Relaxed structures: P63mc AlN(10-10) on P3121 Se(10-10)

4 cells of AlN(10-10) on 3 of Se(10-10), with [0001] along [0001]; the film is strained by +4.3% and +1.2% in the plane and −1.6% along its normal. The learned potential PET-MAD placed the film on the substrate, for up to three pairs of terminations. DFT then relaxed up to 6 Å on each side of the interface, with the rest of the substrate held and the rest of the film rigid, and the same atoms of each slab alone.

The interface (56 Al, 56 N and 54 Se atoms), relaxed in r2SCAN+rVV10:
166
Lattice="0 5.0312 0 -12.9359 0 0 0 0 53.76" pbc="T T F"
Se -10.334 4.926 7.212
Se -6.022 4.926 7.212
Se -1.71 4.926 7.212
Se -11.751 1.598 7.992
Se -7.439 1.598 7.992
Se -3.127 1.598 7.992
Se -10.316 3.26 8.907
Se -6.005 3.26 8.907
Se -1.692 3.26 8.907
Se -12.48 5.018 11.092
Se -8.168 5.018 11.092
Se -3.856 5.018 11.092
Se -9.606 1.677 11.937
Se -5.294 1.677 11.937
Se -0.982 1.677 11.937
Se -12.445 3.354 12.787
Se -8.133 3.354 12.787
Se -3.821 3.354 12.787
Se -10.289 0 14.82
Se -5.977 0 14.82
Se -1.665 0 14.82
Se -11.762 1.677 15.671
Se -7.45 1.677 15.671
Se -3.138 1.677 15.671
Se -10.289 3.354 16.522
Se -5.977 3.354 16.522
Se -1.665 3.354 16.522
Se -12.445 0 18.555
Se -8.133 0 18.555
Se -3.821 0 18.555
Se -9.606 1.677 19.405
Se -5.294 1.677 19.405
Se -0.982 1.677 19.405
Se -12.445 3.354 20.256
Se -8.133 3.354 20.256
Se -3.821 3.354 20.256
Se -10.289 0 22.289
Se -5.977 0 22.289
Se -1.665 0 22.289
Se -7.5 1.668 23.079
Se -11.733 1.667 23.201
Se -3.111 1.692 23.166
Se -6.047 3.345 23.974
Se -10.298 3.38 24.012
Se -1.666 3.378 24.011
Se -4.127 0.011 26.038
Se -8.138 0.102 26.008
Se -5.685 1.605 26.78
Se -12.637 0.522 26.861
Se -9.538 1.775 26.932
Se -7.906 3.396 27.719
Se -4.202 3.349 27.765
Se -11.762 3.602 27.828
Se -1.661 0.948 28.126
N -7.916 1.431 30.016
N -4.666 1.419 30.022
N -1.427 1.432 30.041
Al -11.158 4.646 29.983
Al -4.704 4.635 30.023
N -11.146 1.433 30.051
Al -7.953 4.65 30.066
Al -1.441 4.575 30.18
Al -9.537 2.04 30.735
Al -6.307 2.029 30.723
N -6.308 3.961 30.738
Al -12.673 2.071 30.788
Al -3.135 2.053 30.796
N -12.776 3.971 30.83
N -9.554 3.968 30.765
N -3.077 3.958 30.787
N -12.787 1.479 32.608
N -9.534 1.476 32.606
N -6.297 1.473 32.592
N -3.053 1.472 32.602
Al -12.758 4.601 32.622
Al -9.544 4.596 32.574
Al -6.313 4.592 32.571
Al -3.082 4.591 32.616
Al -11.141 2.066 33.429
Al -7.921 2.064 33.421
Al -4.7 2.062 33.43
Al -1.447 2.075 33.443
N -11.153 3.989 33.424
N -7.92 3.991 33.408
N -4.692 3.987 33.412
N -1.46 3.995 33.421
N -11.155 1.478 35.236
N -7.921 1.478 35.236
N -4.687 1.478 35.236
N -1.453 1.478 35.236
Al -11.155 4.589 35.218
Al -7.92 4.589 35.218
Al -4.686 4.589 35.218
Al -1.453 4.589 35.218
Al -12.772 2.074 36.08
Al -9.538 2.074 36.08
Al -6.304 2.074 36.08
Al -3.07 2.074 36.08
N -12.771 3.994 36.062
N -9.537 3.994 36.062
N -6.303 3.994 36.062
N -3.069 3.994 36.062
N -12.772 1.478 37.879
N -9.538 1.478 37.879
N -6.304 1.478 37.879
N -3.07 1.478 37.879
Al -12.771 4.589 37.86
Al -9.537 4.589 37.86
Al -6.303 4.589 37.86
Al -3.069 4.589 37.86
Al -11.155 2.074 38.723
Al -7.921 2.074 38.723
Al -4.687 2.074 38.723
Al -1.453 2.074 38.723
N -11.154 3.994 38.704
N -7.92 3.994 38.704
N -4.686 3.994 38.704
N -1.452 3.994 38.704
N -11.155 1.478 40.522
N -7.921 1.478 40.522
N -4.687 1.478 40.522
N -1.453 1.478 40.522
Al -11.155 4.589 40.503
Al -7.92 4.589 40.503
Al -4.686 4.589 40.503
Al -1.453 4.589 40.503
N -12.771 3.994 41.347
N -9.537 3.994 41.347
N -6.303 3.994 41.347
N -3.069 3.994 41.347
Al -12.772 2.074 41.366
Al -9.538 2.074 41.366
Al -6.304 2.074 41.366
Al -3.07 2.074 41.366
N -12.773 1.471 43.172
N -9.539 1.471 43.172
N -6.305 1.471 43.172
N -3.071 1.471 43.172
Al -12.772 4.573 43.153
Al -9.538 4.573 43.153
Al -6.304 4.573 43.153
Al -3.07 4.573 43.153
Al -11.156 2.086 43.963
Al -7.922 2.086 43.963
Al -4.688 2.086 43.963
Al -1.454 2.086 43.963
N -11.156 3.991 43.973
N -7.922 3.991 43.973
N -4.688 3.991 43.973
N -1.454 3.991 43.973
N -11.157 1.447 45.826
N -7.923 1.447 45.826
N -4.689 1.447 45.826
N -1.455 1.447 45.826
Al -11.156 4.552 45.853
Al -7.922 4.552 45.853
Al -4.688 4.552 45.853
Al -1.454 4.552 45.853
Al -12.775 2.188 46.379
Al -9.541 2.188 46.379
Al -6.307 2.188 46.379
Al -3.073 2.188 46.379
N -12.773 3.955 46.535
N -9.539 3.955 46.535
N -6.305 3.955 46.535
N -3.071 3.955 46.535

The strained slab of P63mc AlN(10-10) alone (56 Al and 56 N atoms), relaxed in r2SCAN+rVV10:
112
Lattice="0 5.0312 0 -12.9359 0 0 0 0 30.24" pbc="T T F"
N -11.17 1.432 6.874
N -7.936 1.432 6.874
N -4.702 1.432 6.874
N -1.468 1.432 6.874
Al -11.17 4.698 7.033
Al -7.936 4.698 7.033
Al -4.702 4.698 7.033
Al -1.468 4.698 7.033
Al -12.787 2.028 7.554
Al -9.553 2.028 7.554
Al -6.319 2.028 7.554
Al -3.085 2.028 7.554
N -12.787 3.955 7.593
N -9.553 3.955 7.593
N -6.319 3.955 7.593
N -3.085 3.955 7.593
N -12.787 1.47 9.438
N -9.553 1.47 9.438
N -6.319 1.47 9.438
N -3.085 1.47 9.438
Al -12.787 4.596 9.443
Al -9.553 4.596 9.443
Al -6.319 4.596 9.443
Al -3.085 4.596 9.443
N -11.17 3.983 10.24
N -7.936 3.983 10.24
N -4.702 3.983 10.24
N -1.468 3.983 10.24
Al -11.17 2.054 10.252
Al -7.936 2.054 10.252
Al -4.702 2.054 10.252
Al -1.468 2.054 10.252
Al -11.169 4.586 12.046
Al -7.935 4.586 12.046
Al -4.701 4.586 12.046
Al -1.467 4.586 12.046
N -11.17 1.475 12.065
N -7.936 1.475 12.065
N -4.702 1.475 12.065
N -1.468 1.475 12.065
Al -12.787 2.071 12.909
Al -9.553 2.071 12.909
Al -6.319 2.071 12.909
Al -3.085 2.071 12.909
N -12.786 3.991 12.89
N -9.552 3.991 12.89
N -6.318 3.991 12.89
N -3.084 3.991 12.89
N -12.787 1.475 14.708
N -9.553 1.475 14.708
N -6.319 1.475 14.708
N -3.085 1.475 14.708
Al -12.786 4.586 14.689
Al -9.552 4.586 14.689
Al -6.318 4.586 14.689
Al -3.084 4.586 14.689
N -11.169 3.991 15.533
N -7.935 3.991 15.533
N -4.701 3.991 15.533
N -1.467 3.991 15.533
Al -11.17 2.071 15.552
Al -7.936 2.071 15.552
Al -4.702 2.071 15.552
Al -1.468 2.071 15.552
Al -11.169 4.586 17.332
Al -7.935 4.586 17.332
Al -4.701 4.586 17.332
Al -1.467 4.586 17.332
N -11.17 1.475 17.35
N -7.936 1.475 17.35
N -4.702 1.475 17.35
N -1.468 1.475 17.35
Al -12.787 2.071 18.195
Al -9.553 2.071 18.195
Al -6.319 2.071 18.195
Al -3.085 2.071 18.195
N -12.786 3.991 18.176
N -9.552 3.991 18.176
N -6.318 3.991 18.176
N -3.084 3.991 18.176
N -12.788 1.468 20.001
N -9.554 1.468 20.001
N -6.32 1.468 20.001
N -3.086 1.468 20.001
Al -12.787 4.57 19.981
Al -9.553 4.57 19.981
Al -6.319 4.57 19.981
Al -3.085 4.57 19.981
Al -11.171 2.083 20.791
Al -7.937 2.083 20.791
Al -4.703 2.083 20.791
Al -1.469 2.083 20.791
N -11.17 3.988 20.802
N -7.936 3.988 20.802
N -4.702 3.988 20.802
N -1.468 3.988 20.802
N -11.172 1.444 22.654
N -7.938 1.444 22.654
N -4.704 1.444 22.654
N -1.47 1.444 22.654
Al -11.171 4.549 22.681
Al -7.937 4.549 22.681
Al -4.703 4.549 22.681
Al -1.469 4.549 22.681
Al -12.79 2.185 23.208
Al -9.556 2.185 23.208
Al -6.322 2.185 23.208
Al -3.088 2.185 23.208
N -12.788 3.952 23.363
N -9.554 3.952 23.363
N -6.32 3.952 23.363
N -3.086 3.952 23.363
